Relaxed structures: Fe3Tc on amorphous Al2O3

The learned potential PET-MAD made the oxide and the electrode by melting and quenching. DFT then relaxed the atoms toward forces of 0.1 eV/Å.

A periodic stack of oxide and electrode (Al58Fe74O87Tc24), relaxed in r2SCAN:
243
Lattice="10.5 0 0 0 10.5 0 0 0 26.4813" pbc="T T T"
O 4.79 1.955 0.041
Al 5.243 3.675 0.143
O 10.338 7.075 0.21
Al 5.9 8.097 0.58
O 5.986 9.839 0.625
O 0.487 1.32 0.713
Al 2.491 5.062 0.705
Al 0.69 3.081 0.794
O 7.698 7.729 0.752
O 4.017 8.116 0.997
Al 5.861 0.946 1.127
Al 7.941 3.347 1.262
O 0.758 9.24 1.298
O 2.32 3.41 1.472
O 7.526 1.567 1.599
O 9.692 3.611 1.621
O 4.861 4.031 1.871
O 1.78 6.248 1.87
Al 0.474 7.524 1.93
Al 0.949 0.326 2.135
O 7.585 4.738 2.315
O 5.961 6.995 2.266
Al 3.59 2.72 2.492
Al 7.851 7.444 2.539
O 4.897 1.388 2.574
O 9.485 6.654 2.585
Al 5.924 5.179 2.687
Al 4.319 7.706 2.672
Al 8.282 0.426 2.78
O 2.453 0.883 2.781
Al 9.561 4.873 3.017
O 7.793 9.215 3
O 10.022 0.404 3.118
Al 3.911 0.267 3.517
O 3.733 6.312 3.511
O 0.777 4.744 3.694
Al 1.914 6.154 3.703
O 1.114 7.843 3.729
O 4.445 9.103 3.737
O 3.226 3.326 4.111
O 7.94 1.052 4.357
O 5.879 5.096 4.405
O 7.689 7.165 4.467
O 8.75 4.47 4.595
O 0.14 2.399 4.785
Al 7.788 8.904 4.787
Al 1.522 3.559 4.923
Al 9.933 0.743 4.954
O 3.99 0.915 5.129
Al 7.423 5.541 5.145
Al 4.306 5.768 5.231
Al 0.482 8.699 5.19
O 9.353 9.454 5.299
O 2.423 5.713 5.428
O 1.065 10.408 5.494
Al 4.154 2.683 5.566
Al 4.881 8.863 5.559
O 6.476 9.758 5.656
Al 9.486 3.35 5.777
Al 7.15 1.034 5.937
O 5.049 7.194 5.9
O 5.923 2.32 6.208
O 3.307 9.294 6.224
Al 2.594 0.484 6.266
O 2.437 2.426 6.293
O 4.474 4.324 6.32
O 0.395 4.386 6.296
O 0.271 7.361 6.309
O 8.848 1.726 6.447
O 7.427 4.858 6.769
Al 1.251 5.959 6.753
Al 5.955 3.943 7.283
Fe 3.208 8.785 8.005
Fe 10.13 7.835 8.095
Fe 5.328 1.492 8.167
Tc 3.004 2.648 8.319
Tc 0.653 3.754 8.306
Fe 9.313 1.974 8.405
Fe 8.733 4.633 8.365
Fe 2.909 5.243 8.515
Fe 0.999 9.722 8.935
Fe 4.679 6.97 9.017
Fe 7.392 0.431 9.092
Fe 1.765 7.252 9.07
Fe 3.245 0.368 9.268
Fe 5.231 9.618 9.376
Fe 7.342 2.964 9.453
Fe 6.712 5.372 9.461
Tc 4.709 3.915 9.635
Fe 6.794 7.891 9.614
Fe 1.321 1.768 9.735
Fe 8.765 9.107 9.682
Fe 8.87 6.573 9.774
Fe 0.494 5.504 9.899
Tc 9.903 0.607 10.429
Fe 2.143 3.908 10.429
Fe 3.007 8.672 10.439
Fe 5.745 1.35 10.457
Fe 10.036 3.332 10.724
Fe 0.08 8.21 10.744
Tc 3.313 6.092 10.917
Fe 3.553 1.95 11.119
Fe 8.127 4.658 11.383
Fe 5.167 8.037 11.512
Tc 1.653 10.38 11.539
Fe 8.044 1.865 11.563
Fe 6.116 3.436 11.588
Fe 5.838 5.839 11.573
Fe 4.355 10.266 11.638
Tc 6.866 9.911 11.707
Fe 7.869 7.468 11.829
Fe 10.044 6.019 11.963
Fe 3.935 4.021 12.151
Fe 1.643 7.43 12.178
Tc 9.252 9.735 12.318
Tc 1.583 2.452 12.475
Tc 1.62 5.003 12.808
Fe 5.488 1.646 13.123
Tc 10.081 1.45 13.226
Fe 9.754 3.914 13.216
Fe 3.446 8.587 13.15
Fe 3.108 0.624 13.443
Fe 3.924 6.085 13.396
Fe 9.932 7.756 13.511
Fe 8.008 5.875 13.591
Fe 7.603 2.986 13.663
Fe 5.997 7.32 13.737
Fe 7.657 0.634 13.814
Fe 5.828 4.628 13.752
Fe 1.064 9.516 13.788
Tc 5.38 9.774 14.162
Tc 3.524 3.199 14.265
Fe 7.868 8.757 14.304
Tc 1.996 7.007 14.643
Fe 10.28 5.765 14.704
Fe 9.616 10.262 15.132
Fe 1.626 1.267 15.178
Tc 1.314 3.776 15.175
Fe 8.099 4.415 15.42
Fe 2.777 9.575 15.422
Fe 4.341 1.074 15.518
Fe 4.251 7.626 15.454
Tc 9.501 2.269 15.563
Tc 5.761 3.145 15.748
Fe 8.485 6.882 15.929
Fe 0.169 8.074 15.885
Tc 3.673 5.127 15.991
Fe 6.97 0.49 16.068
Tc 6.159 5.88 16.052
Fe 6.451 8.421 16.154
Fe 10.079 4.591 16.801
Fe 1.476 6.064 16.756
Fe 3.273 2.781 16.871
Fe 8.669 9.065 16.997
Fe 4.666 9.652 16.964
Fe 0.606 10.138 16.998
Fe 0.874 2.047 17.295
Fe 7.718 3.005 17.253
Tc 2.503 8.156 17.431
Fe 2.836 0.525 17.579
Fe 8.86 0.86 17.58
Tc 5.447 1.681 17.778
Tc 5.445 4.352 17.897
Fe 8.113 5.301 17.878
Tc 4.83 7.155 17.879
Fe 1.737 4.185 18.022
Fe 10.126 6.997 18.046
Fe 6.649 9.956 18.264
Tc 7.194 7.471 18.383
Fe 9.718 3.147 18.541
O 1.308 7.618 19.533
Al 7.491 3.536 19.753
O 1.976 4.656 19.846
Al 2.571 6.346 19.769
O 4.219 7.133 19.994
O 5.821 9.802 20.025
O 6.093 2.391 20.096
O 9.012 2.738 20.242
Al 8.791 6.306 20.354
Al 4.439 8.839 20.529
Al 1.281 9.042 20.531
O 2.893 9.859 20.465
O 1.095 1.944 20.633
O 8.209 7.97 20.589
O 10.394 10.127 20.6
Al 6.492 0.746 20.744
O 7.677 4.994 20.842
Al 9.886 1.417 21.008
O 3.471 2.404 21.023
Al 2.002 3.432 21.064
O 8.15 0.478 21.192
Al 2.517 0.94 21.17
Al 8.905 9.384 21.32
O 5.071 4.676 21.526
Al 5.053 2.866 21.638
O 2.578 6.282 21.607
O 9.936 6.225 21.774
O 5.408 0.902 22.099
Al 4.371 6.296 22.122
O 4.593 8.313 22.224
O 1.136 8.467 22.229
Al 6.76 4.781 22.331
Al 1.09 6.727 22.354
O 6.82 2.967 22.452
O 1.86 0.517 22.746
O 9.934 2.131 22.721
O 1.838 3.542 22.839
O 6.238 6.331 22.975
O 9.359 9.503 23.063
Al 8.364 2.673 23.278
Al 9.353 5.873 23.443
O 8.39 4.453 23.523
Al 0.709 9.709 23.507
Al 1.118 1.95 23.632
O 4.683 2.948 23.601
Al 5.795 1.561 23.693
O 3.728 5.576 23.7
Al 4.908 9.266 23.704
O 0.536 6.1 23.934
Al 3.226 3.837 24.044
O 6.715 9.024 24.077
O 7.551 1.27 24.182
Al 6.808 7.245 24.313
Al 8.238 10.104 24.326
O 4.682 0.359 24.44
O 0.3 0.689 24.606
O 8.531 7.01 24.573
O 3.94 8.251 24.756
O 2.432 2.395 24.917
O 1.175 8.824 25.029
Al 4.086 6.442 25.174
Al 3.515 1.129 25.543
Al 0.854 6.211 25.617
O 5.778 6.843 25.703
O 9.132 9.634 25.793
O 3.915 4.671 25.992
O 2.495 6.681 26.011
Al 8.97 7.92 26.098
Al 2.778 8.626 26.063
Al 0.548 10.261 26.097
O 1.001 4.537 26.205
O 2.599 10.389 26.314
O 6.934 3.649 26.361

A periodic stack of oxide and electrode (Al58Fe74O87Tc24), relaxed in r2SCAN:
243
Lattice="10.5 0 0 0 10.5 0 0 0 26.7675" pbc="T T T"
Al 8.775 5.773 0.205
O 4.819 0.603 0.256
O 7.255 2.132 0.327
Al 1.717 6.057 0.318
O 7.457 6.95 0.389
Al 3.602 1.919 0.537
Al 4.128 9.432 0.485
Al 6.577 0.54 0.649
O 5.277 8.105 0.553
O 4.492 3.392 0.718
O 10.49 5.668 0.672
O 2.142 7.682 0.826
O 0.936 9.963 0.793
Al 9.575 9.955 0.813
O 8.258 4.233 0.891
O 9.742 1.277 0.986
Al 6.297 3.811 1.202
Al 1.074 1.102 1.356
Al 8.696 2.628 1.59
Al 6.24 7.079 1.67
O 5.525 5.441 1.831
O 2.573 1.951 1.984
O 2.101 5.185 1.957
O 3.504 9.626 2.13
Al 0.307 4.914 2.329
O 6.297 10.317 2.262
O 9.105 9.457 2.408
O 10.267 3.186 2.478
Al 2.521 8.154 2.458
Al 3.816 5.363 2.558
O 7.08 2.845 2.652
O 3.851 7.078 3.03
O 0.699 0.606 3.159
O 6.638 7.868 3.193
Al 4.745 10.255 3.264
O 1.066 8.155 3.399
Al 7.579 9.501 3.373
Al 3.239 2.564 3.489
O 9.79 5.62 3.485
O 4.613 1.469 3.639
O 4.064 4.106 3.746
Al 10.469 9.566 3.738
Al 0.308 2.166 3.854
Al 6.302 2.035 4.017
Al 5.142 7.597 4.236
O 1.784 2.954 4.375
O 7.132 0.539 4.475
O 4.699 9.195 4.59
O 8.875 9.368 4.721
O 9.609 1.745 4.993
O 1.943 6.035 5.049
O 5.353 6.095 5.084
Al 1.071 7.514 5.124
Al 9.479 5.416 5.164
O 6.001 3.083 5.36
Al 1.763 4.388 5.545
Al 4.759 4.403 5.483
O 0.912 9.288 5.511
Al 8.462 0.552 5.648
O 0.008 4.111 5.806
O 7.928 4.927 5.841
O 9.965 7.027 5.76
O 7.245 7.792 6.121
O 3.277 3.937 6.327
Al 6.675 6.12 6.308
Al 8.922 8.348 6.288
Al 9.889 2.622 6.653
O 8.065 1.966 6.796
Al 7.063 3.485 6.814
O 9.279 10.03 6.943
O 0.687 1.421 7.027
O 5.735 4.734 7.093
Al 0.691 10.118 7.075
Fe 6.921 7.816 8.062
Tc 2.531 4.057 8.277
Fe 4.786 2.436 8.537
Fe 7.038 1.329 8.552
Fe 5.185 5.821 8.695
Tc 0.767 2.453 8.837
Fe 7.589 5.393 8.861
Fe 9.29 9.604 8.902
Tc 2.689 6.32 8.988
Fe 4.71 8.248 8.955
Fe 9.04 3.489 9.147
Tc 0.979 8.012 9.087
Fe 0.208 5.305 9.316
Fe 8.965 7.316 9.303
Fe 1.973 10.339 9.37
Fe 6.95 9.653 9.503
Tc 4.643 0.202 9.635
Fe 2.851 2.013 9.993
Tc 9.067 1.208 10.128
Fe 6.737 3.126 10.053
Fe 4.47 4.083 10.227
Fe 6.72 7.215 10.409
Fe 3.009 8.612 10.606
Fe 2.163 4.194 10.723
Fe 8.591 5.243 10.909
Fe 4.375 6.633 10.994
Fe 0.338 9.504 11.035
Fe 0.805 1.335 11.194
Fe 10.467 3.606 11.235
Fe 6.871 0.866 11.423
Fe 1.989 6.525 11.386
Tc 8.35 9.006 11.37
Fe 4.563 1.871 11.512
Fe 6.282 5.103 11.483
Tc 10.211 7.044 11.5
Tc 5.509 9.198 11.481
Fe 2.919 0.11 11.88
Fe 8.315 3.008 11.972
Fe 9.206 0.494 12.465
Fe 3.937 4.546 12.518
Fe 6.036 3.075 12.744
Tc 2.245 2.431 12.827
Tc 7.996 7 12.791
Fe 1.696 8.6 12.817
Fe 1.412 4.684 12.928
Fe 5.537 6.882 13.031
Fe 9.579 4.891 13.156
Fe 4.099 8.795 13.325
Fe 0.832 0.257 13.504
Fe 3.055 6.596 13.474
Fe 5.386 0.565 13.621
Fe 10.27 2.447 13.574
Fe 9.808 8.73 13.568
Fe 7.158 9.387 13.732
Fe 7.625 1.544 13.8
Fe 7.3 4.763 13.76
Fe 4.171 2.581 14.139
Fe 0.599 6.68 14.2
Fe 3.027 0.188 14.43
Fe 5.139 4.853 14.621
Fe 9.166 0.105 14.937
Fe 2.873 4.56 14.941
Fe 8.588 3.364 15.07
Tc 0.488 4.318 15.238
Fe 8.914 6.042 15.214
Fe 6.634 6.892 15.156
Tc 2.177 8.531 15.252
Fe 6.188 2.657 15.369
Fe 4.3 6.995 15.385
Tc 2.073 2.165 15.589
Tc 5.046 9.231 15.598
Fe 6.99 0.551 16.035
Fe 0.842 10.473 15.999
Fe 4.494 1.095 16.106
Tc 9.982 8.307 16.131
Fe 10.165 2.042 16.215
Fe 7.605 8.788 16.18
Fe 2.166 6.363 16.363
Tc 6.947 4.725 16.543
Fe 4.188 3.368 16.71
Fe 0.108 6.198 17.075
Fe 2.905 10.224 17.127
Fe 9.569 4.114 17.34
Fe 4.266 5.566 17.253
Fe 1.817 4.022 17.379
Tc 7.943 2.367 17.496
Tc 8.167 6.454 17.52
Fe 5.918 7.377 17.539
Tc 9.341 10.483 17.614
Fe 3.583 7.942 17.686
Fe 1.222 8.518 17.797
Tc 5.521 9.851 17.898
Fe 5.6 1.972 18.022
Tc 0.797 1.878 18.292
Tc 3.072 1.648 18.426
Fe 7.87 8.727 18.524
Fe 5.8 4.264 18.62
O 9.461 5.515 18.9
Tc 7.515 0.654 19.071
Al 10.486 6.825 19.615
Al 10.383 4.066 19.737
O 1.144 8.156 19.659
O 4.813 4.295 20.242
O 0.407 2.411 20.308
O 6.873 5.892 20.348
O 9.093 7.788 20.287
O 0.868 5.41 20.446
O 3.297 1.381 20.464
Al 8.928 9.602 20.786
Al 3.938 2.958 20.875
O 8.887 3.732 20.873
O 8.318 0.812 20.985
Al 9.459 2.093 21.19
Al 5.306 5.693 21.222
O 3.745 6.558 21.188
Al 7.598 7.33 21.211
Al 1.424 8.797 21.209
O 3.023 9.416 21.406
Al 7.677 4.76 21.467
Al 2.229 5.71 21.549
O 2.776 3.931 21.813
O 0.014 9.751 21.788
Al 3.921 0.483 21.914
Al 4.164 8.137 21.974
O 1.357 7.281 22.135
O 5.861 7.367 22.141
O 7.84 8.911 22.084
O 4.877 2.076 22.176
O 6.203 4.474 22.435
O 8.315 6.12 22.354
O 5.121 9.748 22.547
O 9.65 2.189 22.942
Al 6.491 8.764 23.211
Al 5.675 3.071 23.361
O 2.458 5.581 23.541
Al 10.196 9.49 23.497
Al 2.785 3.837 23.565
O 3.268 0.564 23.7
O 10.393 5.164 23.723
Al 0.882 6.656 23.714
O 3.566 7.986 23.658
O 9.944 7.765 23.857
Al 10.378 3.439 24.043
Al 8.8 6.354 23.978
O 1.513 2.754 24.119
Al 8.555 1.544 24.171
O 8.723 10.286 24.212
O 7.051 2.453 24.27
Al 4.046 9.56 24.315
O 4.312 3.591 24.42
O 7.541 7.69 24.592
O 0.888 10.119 24.625
Al 1.921 1.063 24.733
Al 3.266 6.639 24.796
O 5.703 9.109 24.872
O 9.336 2.726 25.307
O 8.479 5.26 25.311
O 4.955 6.308 25.259
O 1.555 7.192 25.302
Al 8.447 8.992 25.458
Al 7.765 3.53 25.776
Al 6.112 7.518 25.794
O 3.105 9.372 25.853
Al 4.59 4.575 25.955
O 2.933 5.252 26.102
O 6.28 4.322 26.2
Al 1.304 8.83 26.213
O 2.149 1.552 26.402
O 9.882 8.603 26.357
O 7.809 9.977 26.754
